Relaxed surfaces of ScNiB3 (Cmcm)

Miller indices refer to the conventional cell with roughly a = 3.4 Å, b = 17.9 Å, c = 3.1 Å. A slab's termination, or an adsorbate's site, needn't be the most stable one. Unless it was free, the lattice is the bulk crystal's, which may come from another functional.

A (010) slab (6 B, 2 Ni and 2 Sc atoms), relaxed in r2SCAN:
10
Lattice="3.0769 0 0 0 3.3415 0 0 0 22.3418" pbc="T T F"
Ni 2.308 0 7.597
B 0.769 1.671 7.984
B 2.308 1.671 8.847
Sc 0.769 0 9.794
B 2.308 1.671 10.728
B 0.769 1.671 11.614
Sc 2.308 0 12.548
B 0.769 1.671 13.494
B 2.308 1.671 14.358
Ni 0.769 0 14.744

A (010) slab with H added as an adsorbate (24 B, 1 H, 8 Ni and 8 Sc atoms), relaxed in r2SCAN with the first 20 atoms held:
41
Lattice="0 6.6831 0 -6.1538 -3.3415 0 0 0 22.3418" pbc="T T F"
Ni -3.846 0 6.347
Ni -0.769 0 6.347
Ni -3.846 3.342 6.347
Ni -0.769 3.342 6.347
B -5.385 -1.671 6.734
B -5.385 1.671 6.734
B -2.308 1.671 6.734
B -2.308 5.012 6.734
B -3.846 -1.671 7.597
B -3.846 1.671 7.597
B -0.769 1.671 7.597
B -0.769 5.012 7.597
Sc -5.385 0 8.544
Sc -2.308 0 8.544
Sc -5.385 3.342 8.544
Sc -2.308 3.342 8.544
B -3.846 -1.671 9.478
B -3.846 1.671 9.478
B -0.769 1.671 9.478
B -0.769 5.012 9.478
B -5.391 -1.671 10.38
B -5.39 1.671 10.363
B -2.301 1.67 10.38
B -2.302 5.012 10.363
Sc -3.846 0 11.282
Sc -0.769 0.009 11.304
Sc -3.846 3.342 11.282
Sc -0.769 3.333 11.305
B -5.398 1.671 12.201
B -2.295 5.012 12.201
B -5.38 -1.671 12.262
B -2.313 1.671 12.262
B -3.846 -1.67 13.115
B -3.846 1.671 13.115
B -0.769 5.013 13.064
B -0.769 1.667 13.173
Ni -2.413 -0.073 13.487
Ni -5.281 0.073 13.488
Ni -5.279 3.269 13.487
Ni -2.411 3.415 13.488
H -0.769 1.669 14.409

A (010) slab with CO added as an adsorbate (24 B, 1 C, 8 Ni, 1 O and 8 Sc atoms), relaxed in r2SCAN with the first 20 atoms held:
42
Lattice="0 6.6831 0 -6.1538 -3.3415 0 0 0 22.3418" pbc="T T F"
Ni -3.846 0 6.347
Ni -0.769 0 6.347
Ni -3.846 3.342 6.347
Ni -0.769 3.342 6.347
B -5.385 -1.671 6.734
B -5.385 1.671 6.734
B -2.308 1.671 6.734
B -2.308 5.012 6.734
B -3.846 -1.671 7.597
B -3.846 1.671 7.597
B -0.769 1.671 7.597
B -0.769 5.012 7.597
Sc -5.385 0 8.544
Sc -2.308 0 8.544
Sc -5.385 3.342 8.544
Sc -2.308 3.342 8.544
B -3.846 -1.671 9.478
B -3.846 1.671 9.478
B -0.769 1.671 9.478
B -0.769 5.012 9.478
B -5.385 -1.679 10.367
B -5.385 1.679 10.367
B -2.308 1.671 10.365
B -2.308 5.012 10.365
Sc -3.853 0 11.276
Sc -0.768 0 11.313
Sc -3.848 3.342 11.312
Sc -0.763 3.342 11.276
B -5.385 -1.694 12.246
B -5.385 1.695 12.248
B -2.308 1.671 12.242
B -2.308 5.013 12.242
B -3.844 -1.642 13.089
B -3.843 1.643 13.089
B -0.773 1.699 13.089
B -0.773 4.985 13.089
Ni -5.384 -0.001 13.467
Ni -2.373 0.001 13.483
Ni -2.242 3.342 13.483
Ni -5.384 3.346 13.65
C -5.37 3.333 15.427
O -5.358 3.324 16.567

A (010) slab with CO added as an adsorbate (24 B, 1 C, 8 Ni, 1 O and 8 Sc atoms), relaxed in r2SCAN with the first 20 atoms held:
42
Lattice="0 6.6831 0 -6.1538 -3.3415 0 0 0 22.3418" pbc="T T F"
Ni -3.846 0 6.347
Ni -0.769 0 6.347
Ni -3.846 3.342 6.347
Ni -0.769 3.342 6.347
B -5.385 -1.671 6.734
B -5.385 1.671 6.734
B -2.308 1.671 6.734
B -2.308 5.012 6.734
B -3.846 -1.671 7.597
B -3.846 1.671 7.597
B -0.769 1.671 7.597
B -0.769 5.012 7.597
Sc -5.385 0 8.544
Sc -2.308 0 8.544
Sc -5.385 3.342 8.544
Sc -2.308 3.342 8.544
B -3.846 -1.671 9.478
B -3.846 1.671 9.478
B -0.769 1.671 9.478
B -0.769 5.012 9.478
B -5.377 -1.671 10.384
B -5.377 1.671 10.358
B -2.315 1.671 10.358
B -2.315 5.012 10.384
Sc -3.846 -0.004 11.294
Sc -0.768 0 11.281
Sc -0.771 3.341 11.281
Sc -3.846 3.353 11.305
B -5.372 1.664 12.203
B -2.32 1.664 12.202
B -5.411 -1.673 12.259
B -2.282 5.01 12.259
B -3.846 1.698 13.056
B -0.791 1.662 13.108
B -0.747 5.004 13.108
B -3.846 -1.681 13.19
Ni -5.448 0.059 13.509
Ni -2.245 0.059 13.509
Ni -5.456 3.268 13.482
Ni -2.236 3.267 13.482
C -3.847 -1.067 14.568
O -3.847 -0.788 15.712

A (010) slab (24 B, 8 Ni and 8 Sc atoms), relaxed in HSE06+D4 with the first 20 atoms held:
40
Lattice="0 6.6831 0 -6.1538 -3.3415 0 0 0 22.3418" pbc="T T F"
Ni -3.846 0 6.347
Ni -0.769 0 6.347
Ni -3.846 3.342 6.347
Ni -0.769 3.342 6.347
B -5.385 -1.671 6.734
B -5.385 1.671 6.734
B -2.308 1.671 6.734
B -2.308 5.012 6.734
B -3.846 -1.671 7.597
B -3.846 1.671 7.597
B -0.769 1.671 7.597
B -0.769 5.012 7.597
Sc -5.385 0 8.544
Sc -2.308 0 8.544
Sc -5.385 3.342 8.544
Sc -2.308 3.342 8.544
B -3.846 -1.671 9.478
B -3.846 1.671 9.478
B -0.769 1.671 9.478
B -0.769 5.012 9.478
B -5.385 -1.671 10.355
B -5.385 1.671 10.355
B -2.308 1.671 10.355
B -2.308 5.012 10.355
Sc -3.846 0 11.239
Sc -0.769 0 11.239
Sc -3.846 3.342 11.239
Sc -0.769 3.342 11.239
B -5.385 -1.671 12.198
B -5.385 1.671 12.198
B -2.308 1.671 12.198
B -2.308 5.012 12.198
B -3.846 -1.671 13.023
B -3.846 1.671 13.023
B -0.769 1.671 13.023
B -0.769 5.012 13.023
Ni -5.385 0 13.443
Ni -2.308 0 13.443
Ni -5.385 3.342 13.443
Ni -2.308 3.342 13.443

A (010) slab with H added as an adsorbate (24 B, 1 H, 8 Ni and 8 Sc atoms), relaxed in HSE06+D4 with the first 20 atoms held:
41
Lattice="0 6.6831 0 -6.1538 -3.3415 0 0 0 22.3418" pbc="T T F"
Ni -3.846 0 6.347
Ni -0.769 0 6.347
Ni -3.846 3.342 6.347
Ni -0.769 3.342 6.347
B -5.385 -1.671 6.734
B -5.385 1.671 6.734
B -2.308 1.671 6.734
B -2.308 5.012 6.734
B -3.846 -1.671 7.597
B -3.846 1.671 7.597
B -0.769 1.671 7.597
B -0.769 5.012 7.597
Sc -5.385 0 8.544
Sc -2.308 0 8.544
Sc -5.385 3.342 8.544
Sc -2.308 3.342 8.544
B -3.846 -1.671 9.478
B -3.846 1.671 9.478
B -0.769 1.671 9.478
B -0.769 5.012 9.478
B -5.394 -1.671 10.365
B -5.387 1.671 10.358
B -2.299 1.671 10.365
B -2.305 5.012 10.358
Sc -3.846 0 11.238
Sc -0.769 0.007 11.246
Sc -3.846 3.342 11.238
Sc -0.769 3.335 11.246
B -5.377 -1.671 12.19
B -5.396 1.671 12.184
B -2.315 1.671 12.19
B -2.296 5.012 12.184
B -3.868 -1.671 13.045
B -3.824 1.671 13.045
B -0.769 5.013 12.995
B -0.769 1.671 13.116
Ni -5.307 0.049 13.438
Ni -2.385 -0.048 13.438
Ni -5.307 3.293 13.438
Ni -2.385 3.39 13.438
H -0.769 1.675 14.355

A (010) slab with CO added as an adsorbate (24 B, 1 C, 8 Ni, 1 O and 8 Sc atoms), relaxed in HSE06+D4 with the first 20 atoms held:
42
Lattice="0 6.6831 0 -6.1538 -3.3415 0 0 0 22.3418" pbc="T T F"
Ni -3.846 0 6.347
Ni -0.769 0 6.347
Ni -3.846 3.342 6.347
Ni -0.769 3.342 6.347
B -5.385 -1.671 6.734
B -5.385 1.671 6.734
B -2.308 1.671 6.734
B -2.308 5.012 6.734
B -3.846 -1.671 7.597
B -3.846 1.671 7.597
B -0.769 1.671 7.597
B -0.769 5.012 7.597
Sc -5.385 0 8.544
Sc -2.308 0 8.544
Sc -5.385 3.342 8.544
Sc -2.308 3.342 8.544
B -3.846 -1.671 9.478
B -3.846 1.671 9.478
B -0.769 1.671 9.478
B -0.769 5.012 9.478
B -5.376 -1.671 10.373
B -5.377 1.67 10.352
B -2.315 1.67 10.352
B -2.316 5.013 10.373
Sc -3.846 -0.004 11.245
Sc -0.77 0 11.237
Sc -0.768 3.342 11.237
Sc -3.846 3.353 11.254
B -5.419 -1.673 12.194
B -5.371 1.668 12.168
B -2.321 1.668 12.168
B -2.273 5.01 12.195
B -3.846 1.697 12.985
B -0.79 1.665 13.03
B -0.748 5.006 13.03
B -3.846 -1.688 13.125
Ni -5.436 3.292 13.435
Ni -2.257 3.291 13.436
Ni -5.425 0.039 13.46
Ni -2.268 0.04 13.46
C -3.847 -1.153 14.522
O -3.847 -0.86 15.652
